Relaxed structures: amorphous SiO2/HfO2 with an oxide layer of 75% Dy and 25% Te

Each slab has the added oxide between SiO2 below and HfO2 above. Learned potentials melted, quenched and relaxed it. DFT then relaxed only its middle, for up to 12 steps.

A slab (Dy6Hf24O109Si24Te2), relaxed in r2SCAN:
165
Lattice="10.5 0 0 0 10.5 0 0 0 29" pbc="T T F"
O 7.008 1.477 5.017
O 7.602 4.289 5.05
O 7.91 9.407 5.102
O 3.692 1.853 5.217
O 3.615 4.779 5.318
O 8.846 6.849 5.275
O 2.352 7.379 5.393
O 5.194 10.15 5.421
O 0.074 8.82 5.625
O 2.514 9.981 5.719
Si 6.789 10.482 5.661
Si 7.038 2.917 5.787
Si 9.007 8.393 5.828
Si 7.943 5.652 5.922
Si 3.836 0.393 5.971
Si 3.943 3.288 5.972
Si 2.973 6.073 6.14
Si 1.629 8.667 6.113
O 6.534 6.389 6.235
O 5.534 3.272 6.327
O 1.665 5.462 6.891
O 8.116 2.613 6.953
O 4.109 6.675 7.146
O 2.869 3.189 7.201
O 8.678 5.124 7.286
O 6.96 10.434 7.282
O 8.649 8.45 7.426
O 0.127 3.354 7.505
O 3.984 0.674 7.576
Si 5.672 6.67 7.566
Si 1.584 4.051 7.669
O 1.655 8.47 7.74
Si 9.042 3.619 7.801
Si 7.398 9.168 8.202
O 6.181 8.06 8.262
O 5.913 5.393 8.534
Si 3.47 0.398 9.094
O 2.001 1.103 9.243
O 1.989 4.32 9.23
Si 2.158 8.25 9.226
O 8.743 3.657 9.407
O 2.672 6.784 9.481
O 3.326 9.326 9.458
O 7.705 9.617 9.689
O 9.948 0.549 9.751
O 5.448 3.162 9.9
Si 5.658 4.756 9.991
O 4.492 0.881 10.246
Si 2.694 5.374 10.238
O 0.936 8.416 10.289
Si 0.829 1.204 10.352
O 9.422 6.123 10.382
Si 8.607 4.768 10.612
O 4.274 5.288 10.627
Si 8.745 10.384 10.615
O 6.986 4.995 10.909
O 0.533 2.596 11.015
Si 4.74 2.261 11.055
O 7.973 0.964 11.499
O 1.269 0.183 11.617
O 1.809 5.341 11.598
Si 0.562 9.234 11.625
O 9.439 9.321 11.646
O 3.418 2.824 11.73
O 9.136 4.379 12.147
Dy 10.488 6.331 12.204
O 5.828 2.111 12.289
Dy 1.609 3.277 12.633
Si 6.972 1.054 12.757
O 0.948 8.355 12.909
O 6.373 10.137 13.204
Dy 7.57 4.031 13.666
O 5.787 5.243 13.842
O 7.72 1.784 13.985
O 0.717 5.08 14.023
O 1.812 1.546 14.228
O 5.927 7.936 14.46
Dy 2.05 9.411 14.566
Si 5.692 9.536 14.564
O 4.109 9.84 14.597
O 8.022 6.163 14.675
Si 6.351 6.42 14.76
O 2.132 7.386 15.267
Te 1.56 5.663 15.61
O 8.292 3.678 15.798
Te 2.547 1.81 15.929
O 6.434 10.218 15.87
Dy 8.325 1.315 16.11
O 9.962 10.342 16.151
O 6.148 6.061 16.337
O 2.115 0.063 16.53
O 10.478 6.288 16.479
O 1.091 2.747 16.638
Hf 8.342 5.495 16.64
O 6.964 1.558 17.938
O 7.729 7.212 17.892
Hf 0.331 10.14 17.884
Dy 5.582 10.22 17.927
O 9.562 1.476 18.148
O 4.32 1.585 18.166
O 7.068 4.62 18.175
O 4.747 8.16 18.213
O 4.521 4.755 18.297
O 9.604 4.76 18.286
O 1.641 4.956 18.261
O 9.844 8.402 18.335
Hf 5.843 6.435 18.412
O 1.797 8.522 18.418
Hf 0.491 3.102 18.631
Hf 5.757 3.082 18.658
Hf 0.542 6.734 18.657
O 1.455 1.068 18.895
O 7.172 9.898 19.421
Hf 8.316 1.195 19.727
Hf 3.317 8.21 19.704
Hf 8.341 8.218 19.67
Hf 3.137 1.454 19.822
Hf 3.083 4.893 19.754
Hf 8.29 4.759 19.858
O 1.967 3.191 20.013
O 7.146 2.977 20.112
O 7.1 6.479 20.108
O 1.983 6.627 20.079
O 4.081 10.1 20.103
O 9.694 3.04 20.25
O 4.478 6.532 20.195
O 9.721 6.534 20.209
O 9.626 10.132 20.217
O 4.467 3.072 20.272
O 3.273 1.319 21.9
O 8.522 1.302 21.9
O 3.273 4.813 21.893
O 8.523 4.802 21.894
O 3.272 8.321 21.897
O 8.523 8.305 21.898
O 0.552 1.312 22.096
O 5.802 1.31 22.093
O 0.552 4.809 22.096
O 5.802 4.81 22.09
O 0.55 8.314 22.097
O 5.802 8.313 22.091
Hf 4.687 3.06 22.379
Hf 9.938 3.059 22.381
Hf 4.69 6.561 22.375
Hf 9.94 6.559 22.38
Hf 4.685 10.062 22.382
Hf 9.936 10.062 22.384
Hf 2.023 1.315 23.487
Hf 7.271 1.305 23.484
Hf 2.027 4.812 23.482
Hf 7.275 4.804 23.48
Hf 2.025 8.315 23.484
Hf 7.273 8.305 23.483
O 3.323 6.565 23.848
O 0.877 3.064 23.912
O 3.32 3.068 23.855
O 6.126 3.058 23.907
O 8.567 3.053 23.852
O 8.572 6.549 23.853
O 0.882 6.564 23.907
O 6.129 6.558 23.904
O 0.875 10.067 23.913
O 3.318 10.066 23.857
O 6.125 10.058 23.91
O 8.567 10.05 23.858

A slab (Dy6Hf24O109Si24Te2), relaxed in r2SCAN:
165
Lattice="10.5 0 0 0 10.5 0 0 0 30" pbc="T T F"
O 9.705 2.914 5.547
O 0.666 5.363 5.465
O 2.442 7.147 5.835
O 4.953 0.424 5.906
O 10.183 0.298 5.974
O 7.594 1.298 5.985
O 0.193 8.203 6.072
O 2.316 9.972 6.072
Si 9.18 1.547 6.324
Si 10.303 4.247 6.281
O 4.221 5.457 6.314
Si 0.956 6.766 6.289
O 5.508 2.968 6.441
O 4.506 8.368 6.534
Si 0.749 9.684 6.537
Si 6.073 1.426 6.588
O 6.653 5.391 6.579
Si 3.874 9.891 6.609
O 9.153 5.271 6.74
Si 3.725 6.947 6.771
Si 5.353 4.503 6.958
O 0.578 3.699 7.602
Si 7.882 5.614 7.584
O 9.308 1.839 7.923
O 0.909 6.389 7.888
O 6.154 0.969 8.154
O 7.91 7.113 8.235
O 0.769 9.697 8.171
O 3.804 10.355 8.173
O 3.369 6.848 8.367
O 5.13 4.514 8.579
Si 10.492 2.656 8.698
O 7.689 4.542 8.805
Si 4.909 0.551 9.123
O 1.204 1.643 9.076
Si 2.011 6.292 9.074
O 8.967 10.288 9.188
Si 0.161 0.137 9.341
Si 6.296 4.686 9.689
O 2.148 4.846 9.796
Si 7.726 7.037 9.864
O 9.871 3.253 10.067
O 6.308 6.285 10.08
O 6.048 10.241 10.095
O 4.26 1.546 10.192
Si 7.696 10.079 10.196
O 1.806 7.385 10.261
O 7.614 8.482 10.591
O 8.899 6.326 10.705
O 0.266 10.41 10.944
O 6.143 3.794 10.96
O 4.395 7.907 11.294
Si 2.316 4.566 11.403
Si 2.893 7.491 11.476
O 8.165 0.273 11.577
O 3.418 3.426 11.716
Si 10.002 3.421 11.692
Si 4.001 1.909 11.763
O 0.915 4.132 12.016
Si 9.717 0.407 12.138
O 2.897 5.933 12.081
O 2.971 0.782 12.308
O 8.848 4.339 12.347
Si 8.679 5.983 12.322
O 9.985 1.974 12.392
Dy 6.103 8.418 12.539
O 2.216 8.619 12.474
O 7.1 6.258 12.716
O 5.266 2.07 12.803
Dy 5.671 4.521 12.926
O 9.752 6.762 13.179
Si 2.998 9.914 13.211
O 9.836 10.033 13.467
O 4.517 9.582 13.618
O 7.237 0.93 14.213
Dy 0.605 8.081 14.184
Si 6.037 1.947 14.298
O 7.172 8.568 14.36
O 4.022 4.209 14.477
O 6.65 3.443 14.601
O 2.123 9.986 14.565
Te 3.853 6.215 14.946
O 2.047 6.588 14.893
Hf 8.271 9.934 15.009
O 4.907 1.599 15.416
O 9.673 8.545 15.686
O 1.946 3.218 15.923
O 9.69 2.907 16.023
O 4.288 7.856 16.028
Dy 3.763 10.002 16.078
Hf 3.917 3.172 16.405
Dy 8.018 4.295 16.455
O 6.915 6.259 16.594
O 4.123 5.428 16.657
Te 0.699 2.169 16.811
O 7.623 9.825 16.9
Hf 8.485 7.596 16.987
O 9.552 5.829 17.098
O 3.225 1.309 17.409
Hf 5.315 7.161 17.671
O 2.211 9.341 17.76
O 4.915 9.334 18.044
O 4.901 3.407 18.112
O 0.898 3.3 18.402
O 8.522 3.824 18.466
O 7.11 7.909 18.541
O 9.638 8.258 18.473
Hf 6.738 10.138 18.826
Hf 10.21 5.201 18.91
Hf 3.421 10.493 19.08
Hf 0.947 8.828 19.242
O 8.109 1.048 19.311
O 4.542 6.461 19.252
O 5.33 0.968 19.391
O 1.189 6.622 19.359
O 1.072 0.527 19.48
Hf 4.724 2.868 19.997
O 8.903 6.019 20.047
Hf 8.258 2.773 20.118
Hf 1.397 2.319 20.235
Hf 8.435 7.908 20.231
O 3.2 1.525 20.407
O 2.795 8.917 20.393
O 6.511 3.582 20.648
O 10.145 3.572 20.617
O 2.997 4.021 20.611
Dy 3.001 6.525 20.597
O 6.856 9.213 20.627
O 10.031 9.012 20.754
O 1.301 2.51 22.329
O 4.804 2.508 22.325
O 8.303 2.512 22.324
O 1.31 7.761 22.311
O 4.804 7.759 22.322
O 8.303 7.761 22.315
O 1.309 5.036 22.514
O 4.807 5.035 22.515
O 8.307 5.039 22.512
O 1.307 10.291 22.508
O 4.808 10.287 22.521
O 8.305 10.289 22.515
Hf 3.057 3.92 22.808
Hf 6.557 3.922 22.803
Hf 10.056 3.924 22.809
Hf 3.056 9.173 22.8
Hf 6.557 9.174 22.805
Hf 10.056 9.176 22.794
Hf 1.306 1.255 23.909
Hf 4.807 1.259 23.91
Hf 8.307 1.26 23.908
Hf 1.31 6.513 23.898
Hf 4.808 6.506 23.905
Hf 8.308 6.511 23.9
O 3.053 0.11 24.329
O 6.559 0.11 24.336
O 10.059 0.112 24.326
O 3.056 2.552 24.284
O 6.554 2.553 24.279
O 10.05 2.556 24.286
O 3.059 5.362 24.33
O 6.558 5.36 24.328
O 10.058 5.367 24.328
O 3.051 7.804 24.275
O 6.56 7.802 24.277
O 10.058 7.807 24.265

A slab (Dy6Hf24O109Si24Te2), relaxed in r2SCAN:
165
Lattice="10.5 0 0 0 10.5 0 0 0 30" pbc="T T F"
O 6.724 8.22 5.337
O 9.567 7.525 5.358
O 1.742 6.793 5.814
O 4.538 7.1 5.858
Si 8.147 7.855 6.126
Si 0.199 6.823 6.336
Si 5.357 8.448 6.275
O 7.968 3.675 6.507
O 10.166 5.298 6.586
Si 3.17 6.574 6.586
O 4.016 9.436 6.617
O 6.979 1.038 6.799
O 5.403 3.307 6.787
O 3.407 5.007 6.838
O 8.493 9.266 6.908
O 7.877 6.436 6.971
Si 6.842 2.643 7.135
Si 8.683 5.002 7.192
O 6.141 8.973 7.632
Si 7.304 10.127 7.62
O 0.11 7.643 7.738
Si 4.506 4.257 7.753
O 3.148 7.397 7.991
Si 3.329 9.028 8.066
O 1.824 9.548 8.315
O 6.963 2.756 8.744
O 5.345 5.358 8.667
O 3.683 3.305 8.764
O 8.854 4.557 8.765
Si 0.592 8.653 8.902
O 7.638 0.006 9.146
O 9.391 1.949 9.392
O 4.172 9.455 9.381
O 10.077 9.801 9.385
Si 8.336 3.201 9.467
Si 9.039 0.416 9.861
Si 5.26 5.78 10.233
Si 3.439 3.58 10.338
O 0.935 7.863 10.3
O 2.08 4.486 10.438
O 4.163 6.958 10.388
Si 4.252 8.54 10.742
O 6.637 6.398 10.84
O 7.945 3.557 10.966
O 4.677 4.447 10.964
O 3.235 2.232 11.201
O 8.951 0.464 11.496
O 5.68 8.781 11.464
O 10.249 4.641 11.683
O 2.958 8.727 11.748
O 0.721 1.696 11.807
Si 1.337 4.811 11.831
Si 1.511 7.919 11.828
Si 6.607 7.534 12.037
Si 8.814 4.105 12.201
O 1.67 6.338 12.32
Si 2.18 2.113 12.444
Si 9.849 1.328 12.559
O 7.939 8.034 12.741
O 1.92 3.707 12.915
O 8.034 5.154 13.049
O 0.703 8.672 13.023
O 9.046 2.693 13.064
O 5.654 6.834 13.207
O 2.601 1.043 13.528
O 10.033 0.595 13.968
Dy 9.121 9.076 14.22
O 5.38 9.205 14.421
O 3.412 7.493 14.476
Si 5.054 7.623 14.483
Dy 2.017 9.788 14.576
O 7.501 0.21 14.867
Dy 7.634 5.646 15.01
Te 2.386 5.897 15.129
Dy 8.281 2.283 15.325
O 9.42 4.32 15.429
O 6.626 3.753 15.511
Si 6.114 10.183 15.509
O 5.819 6.925 15.717
O 1.089 7.086 15.666
O 5.071 0.952 15.758
O 8.506 7.554 15.983
O 0.064 9.545 15.979
O 2.105 1.04 16.275
O 3.467 9.365 16.466
O 1.44 4.248 16.587
O 3.437 6.008 16.712
Si 10.308 4.078 16.76
O 10.04 2.412 16.932
O 6.42 9.454 16.906
Te 3.77 0.885 17.157
O 4.028 2.909 17.212
Hf 0.311 0.515 17.322
Hf 6.08 3.735 17.422
Hf 6.915 7.578 17.415
O 7.376 2.182 17.469
Dy 10.291 7.63 17.456
O 7.115 5.46 17.652
O 9.816 5.167 17.864
Hf 3.158 7.982 17.886
O 1.431 9.306 18.148
Hf 2.812 4.436 18.164
O 1.749 6.576 18.402
O 5.077 7.591 18.427
O 9.187 0.016 18.526
O 4.721 4.848 18.725
O 8.427 7.76 18.783
O 1.306 1.217 18.961
Hf 8.195 1.723 19.318
O 1.395 4.375 19.592
O 6.687 3.292 19.663
Dy 8.486 5.021 19.662
O 9.611 2.957 19.931
O 3.343 3.038 19.991
O 3.097 8.337 19.982
O 0.177 8.192 20.177
Hf 1.484 9.842 20.159
Hf 8.582 9.242 20.32
Hf 1.372 2.507 20.435
Hf 1.364 6.454 20.379
O 7.381 0.424 20.52
Hf 4.972 4.034 20.534
Hf 5.122 7.449 20.458
O 6.693 8.495 20.639
O 6.322 5.731 20.796
O 10.227 0.194 20.915
O 2.781 0.623 20.939
O 10.113 5.728 20.911
O 3.388 5.781 20.883
O 1.408 1.926 22.499
O 4.919 1.927 22.496
O 8.413 1.933 22.496
O 1.416 7.175 22.491
O 4.911 7.178 22.494
O 8.412 7.18 22.491
O 1.413 4.646 22.687
O 4.912 4.648 22.684
O 8.412 4.653 22.691
O 1.411 9.898 22.689
O 4.912 9.9 22.693
O 8.411 9.903 22.687
Hf 3.161 0.512 22.979
Hf 6.662 0.518 22.981
Hf 10.161 0.518 22.98
Hf 3.163 5.764 22.974
Hf 6.662 5.766 22.974
Hf 10.164 5.764 22.974
Hf 1.412 3.179 24.082
Hf 4.913 3.18 24.078
Hf 8.412 3.18 24.083
Hf 1.411 8.426 24.077
Hf 4.911 8.427 24.08
Hf 8.411 8.43 24.076
O 3.164 1.883 24.449
O 3.162 7.131 24.449
O 6.661 7.135 24.448
O 10.164 7.134 24.445
O 6.666 1.885 24.456
O 10.159 1.885 24.457
O 3.163 4.325 24.504
O 6.66 4.329 24.503
O 10.163 4.327 24.506
O 3.159 9.574 24.508
O 6.662 9.576 24.506
O 10.16 9.575 24.504

A slab (Dy6Hf24O109Si24Te2), relaxed in r2SCAN:
165
Lattice="10.5 0 0 0 10.5 0 0 0 30" pbc="T T F"
O 8.241 4.316 5.497
O 5.349 4.508 5.629
O 0.232 5.026 5.616
O 10.277 2.437 6.018
O 2.716 5.594 6.03
O 0.695 7.567 6.086
Si 9.689 3.949 6.202
Si 6.854 4.629 6.311
O 0.072 10.287 6.264
Si 1.188 6.043 6.433
O 2.595 9.152 6.445
O 8.18 1.117 6.458
Si 3.985 4.705 6.555
O 5.634 1.477 6.678
Si 9.772 1.103 6.816
O 3.477 3.138 6.793
O 6.851 6.189 6.821
Si 0.996 9.025 6.753
O 5.046 8.304 7.258
Si 7.044 1.832 7.373
Si 4.295 1.884 7.49
O 6.988 3.467 7.463
Si 3.743 9.258 7.594
O 3.729 0.395 7.808
O 9.613 4.097 7.829
O 4.532 5.652 7.805
Si 5.669 6.847 7.76
O 0.929 5.877 8.044
O 0.747 9.041 8.363
O 9.845 1.242 8.468
O 7.288 1.22 8.869
O 4.702 2.615 8.875
Si 10.188 5.199 8.868
O 3.22 8.6 8.987
O 8.359 9.062 9.036
O 8.946 6.193 9.152
O 6.398 7.083 9.185
Si 8.625 0.302 9.303
Si 8.023 7.532 9.611
Si 1.737 8.681 9.617
Si 4.22 3.459 10.223
O 0.192 4.438 10.177
O 4.504 5.021 10.268
O 1.494 7.243 10.34
O 2.586 3.205 10.372
O 8.959 0.357 10.831
O 1.732 9.755 10.839
Si 1.392 3.961 11.14
O 7.827 7.385 11.207
O 5.344 8.995 11.215
Dy 5.496 6.534 11.315
O 4.923 2.852 11.576
Si 2.058 6.848 11.824
O 6.838 4.756 12.019
O 1.883 5.261 11.98
O 3.591 7.098 12.232
O 0.718 3.029 12.306
Te 5.01 10.284 12.428
Si 6.188 3.334 12.529
Si 1.662 9.57 12.466
O 7.135 2.057 12.587
Dy 9.068 1.121 12.778
O 1.319 7.969 12.806
Dy 8.228 6.215 13.005
O 0.614 0.048 13.119
O 3.221 9.705 13.126
O 10.027 5.242 13.282
Si 0.154 3.82 13.637
O 5.642 6.375 13.887
O 5.832 9.328 13.893
O 5.669 3.719 14.073
O 9.493 2.82 14.175
O 8.162 7.974 14.34
O 8.157 0.078 14.524
Dy 3.765 7.462 14.5
Si 7.258 9.28 14.78
O 1.22 3.934 14.858
Si 5.955 5.099 14.887
O 7.59 5.239 15.233
O 2.188 6.341 15.365
Te 0.092 10.356 15.627
Si 1.316 5.144 15.964
O 1.994 10.421 15.986
Dy 8.803 3.453 16.142
O 4.226 8.906 16.094
O 5.116 5.31 16.252
O 6.925 8.875 16.327
O 4.403 1.156 16.38
O 10.182 5.457 16.392
Dy 8.414 7.125 16.418
Si 3.529 10.311 16.543
O 10.173 1.471 16.638
O 10.186 8.869 16.745
O 6.949 2.958 17.108
O 1.732 4.556 17.427
Hf 5.553 1.911 17.884
O 6.706 6.904 17.979
Hf 5.492 8.675 18.129
O 3.664 10.024 18.171
Hf 5.236 5.4 18.296
O 6.214 0.039 18.373
O 4.406 3.504 18.424
O 9.433 3.528 18.355
O 4.125 7.058 18.356
O 9.277 6.954 18.461
O 1.265 7.118 18.458
O 9.066 10.402 18.631
O 1.136 0.012 18.716
Hf 10.369 1.574 18.693
Hf 0.246 5.337 18.652
Hf 0.066 8.745 18.906
O 1.408 2.484 19.465
O 6.818 5.064 19.643
O 6.763 1.986 19.75
O 6.758 8.63 19.845
Hf 7.621 0.04 19.913
Hf 2.979 3.523 19.917
Hf 8.062 3.505 19.946
Hf 7.884 6.924 19.902
Hf 2.744 7.021 19.903
Hf 2.791 10.344 19.954
O 1.652 5.191 20.071
O 4.157 5.323 20.301
O 1.554 8.699 20.337
O 4.099 8.769 20.339
O 3.865 1.64 20.36
O 9.257 1.757 20.411
O 9.326 5.232 20.385
O 9.256 8.583 20.443
O 2.888 3.474 22.033
O 8.137 3.468 22.034
O 2.886 6.969 22.033
O 8.136 6.971 22.033
O 2.885 10.468 22.032
O 8.136 10.47 22.034
O 0.167 3.469 22.23
O 5.415 3.469 22.231
O 0.165 6.965 22.23
O 5.415 6.971 22.229
O 0.163 10.468 22.23
O 5.416 10.47 22.23
Hf 4.304 1.719 22.514
Hf 9.552 1.719 22.516
Hf 4.301 5.22 22.517
Hf 9.552 5.216 22.517
Hf 4.301 8.72 22.515
Hf 9.551 8.716 22.516
Hf 1.639 3.468 23.62
Hf 6.889 3.469 23.62
Hf 1.639 6.966 23.62
Hf 6.888 6.969 23.619
Hf 1.638 10.467 23.617
Hf 6.89 10.469 23.621
O 0.494 1.719 24.043
O 2.936 1.72 23.985
O 5.743 1.718 24.045
O 8.186 1.722 23.991
O 0.492 5.217 24.046
O 2.935 5.222 23.992
O 5.742 5.22 24.044
O 8.183 5.22 23.988
O 0.495 8.717 24.04
O 2.936 8.719 23.99
O 5.744 8.721 24.043
O 8.187 8.719 23.992

A slab (Dy6Hf24O109Si24Te2), relaxed in r2SCAN:
165
Lattice="10.5 0 0 0 10.5 0 0 0 30" pbc="T T F"
O 6.974 1.133 5.456
O 4.211 0.313 5.637
O 9.504 0.503 5.646
O 8.792 3.213 5.646
O 1.548 0.157 5.681
Si 8.408 1.641 6.045
O 10.424 8.464 6.174
Si 5.689 0.572 6.307
O 9.564 5.928 6.294
Si 0.152 10.073 6.34
Si 2.854 0.858 6.353
O 3.076 2.492 6.428
Si 8.686 4.574 6.591
O 7.142 5.053 6.573
O 6.045 9.573 6.801
Si 9.586 7.378 7.071
O 4.683 4.481 7.19
O 8.088 7.968 7.171
O 5.433 1.809 7.344
Si 4.251 2.934 7.489
Si 5.97 5.375 7.637
O 8.391 1.663 7.68
O 5.741 6.997 7.716
Si 6.633 8.383 7.714
O 2.651 0.529 7.963
O 0.504 2.255 8.018
O 0.215 10.229 7.975
O 9.149 4.119 8.085
Si 9.465 2.589 8.482
Si 1.196 0.878 8.597
O 10.138 7.206 8.605
O 3.826 2.789 9.029
O 6.43 4.784 9.073
O 6.766 9.087 9.156
O 9.176 2.39 10.045
O 1.655 1.243 10.094
O 8.392 6.086 10.076
Si 9.751 6.9 10.148
Si 3.055 2.14 10.3
Si 6.892 5.609 10.413
Si 6.284 8.657 10.631
O 6.134 7.046 10.715
O 9.602 8.258 11.01
O 4.875 9.289 10.972
O 2.533 3.434 11.13
O 0.244 5.951 11.069
O 3.986 1.18 11.177
O 9.711 0.296 11.46
Si 9.457 1.896 11.547
O 7.345 9.34 11.69
O 6.8 4.781 11.758
Si 9.01 9.417 11.975
Si 4.129 10.29 12.008
O 0.093 2.901 12.123
O 2.75 9.469 12.303
Si 1.629 3.255 12.458
O 8.19 2.07 12.556
Si 0.613 6.092 12.634
O 1.127 7.572 12.9
O 1.686 4.864 13.084
O 4.899 0.012 13.389
O 2.274 2.208 13.429
Si 2.413 8.405 13.478
O 8.96 9.329 13.564
Dy 7.099 5.543 13.678
O 9.873 5.848 13.726
O 3.391 7.147 13.869
Dy 6.843 9.82 14.09
Si 8.174 2.296 14.164
O 6.403 7.585 14.255
O 7.745 3.775 14.638
Hf 3.412 5.277 14.674
O 9.64 1.931 14.775
O 5.299 4.876 14.816
O 2.169 9.291 14.819
O 7.073 1.377 14.91
Dy 2.716 1.312 15.291
Si 10.124 6.08 15.362
O 2.926 3.547 15.659
O 0.465 7.415 15.682
O 8.641 6.235 16.057
O 0.275 4.864 16.217
Te 6.078 7.471 16.187
O 4.558 8.607 16.211
O 7.217 8.977 16.288
Si 9.747 1.872 16.409
Dy 6.313 3.104 16.4
O 2.825 6.04 16.398
O 4.705 1.504 16.485
Hf 2.322 8.182 16.611
O 0.871 1.905 16.681
Dy 9.406 8.618 16.917
O 9.059 0.474 16.962
O 8.83 3.093 17.039
O 2.943 10.286 17.013
Hf 1.99 4.129 17.347
O 0.896 9.058 17.703
Te 4.718 10.483 17.702
Hf 9.236 5.041 17.885
O 5.999 4.601 18.119
O 6.7 2.059 18.374
O 2.82 2.529 18.384
O 9.837 6.873 18.432
O 6.286 7.42 18.432
O 3.32 7.668 18.468
Dy 1.53 0.666 18.67
O 0.366 4.18 18.717
Hf 8.145 0.727 18.915
O 3.017 4.966 18.902
Hf 4.748 6.056 19
O 10.046 1.441 19.138
O 8.82 9.262 19.056
O 3.674 10.375 19.395
O 8.43 4.37 19.622
O 6.589 10.23 19.764
Hf 6.541 3.401 19.96
Hf 10.261 8.113 20.053
Hf 6.842 8.372 20.124
Hf 10.046 3.063 20.211
Hf 3.32 3.335 20.188
Hf 2.932 8.598 20.212
O 1.198 9.64 20.241
O 5.013 4.739 20.484
O 8.197 2.025 20.636
O 4.911 2.203 20.576
O 1.468 7.15 20.648
O 4.896 7.492 20.604
O 1.481 2.354 20.656
O 8.461 7.325 20.733
O 3.147 3.264 22.3
O 6.658 3.262 22.303
O 10.155 3.264 22.303
O 3.15 8.511 22.295
O 6.659 8.511 22.297
O 10.153 8.512 22.296
O 3.149 0.735 22.495
O 6.655 0.734 22.493
O 10.151 0.736 22.498
O 3.153 5.984 22.496
O 6.651 5.982 22.492
O 10.15 5.983 22.496
Hf 4.902 1.848 22.779
Hf 1.4 1.851 22.787
Hf 8.403 1.852 22.785
Hf 1.401 7.098 22.778
Hf 4.903 7.098 22.78
Hf 8.402 7.1 22.778
Hf 3.15 4.512 23.887
Hf 6.651 4.514 23.886
Hf 10.151 4.513 23.889
Hf 3.15 9.759 23.882
Hf 6.653 9.763 23.882
Hf 10.151 9.76 23.884
O 1.4 0.406 24.313
O 4.902 0.407 24.305
O 8.401 0.409 24.312
O 1.403 3.216 24.263
O 4.898 3.217 24.251
O 8.406 3.218 24.262
O 1.4 5.66 24.31
O 4.903 5.66 24.313
O 8.398 5.661 24.31
O 1.404 8.463 24.252
O 4.903 8.466 24.251
O 8.405 8.466 24.253
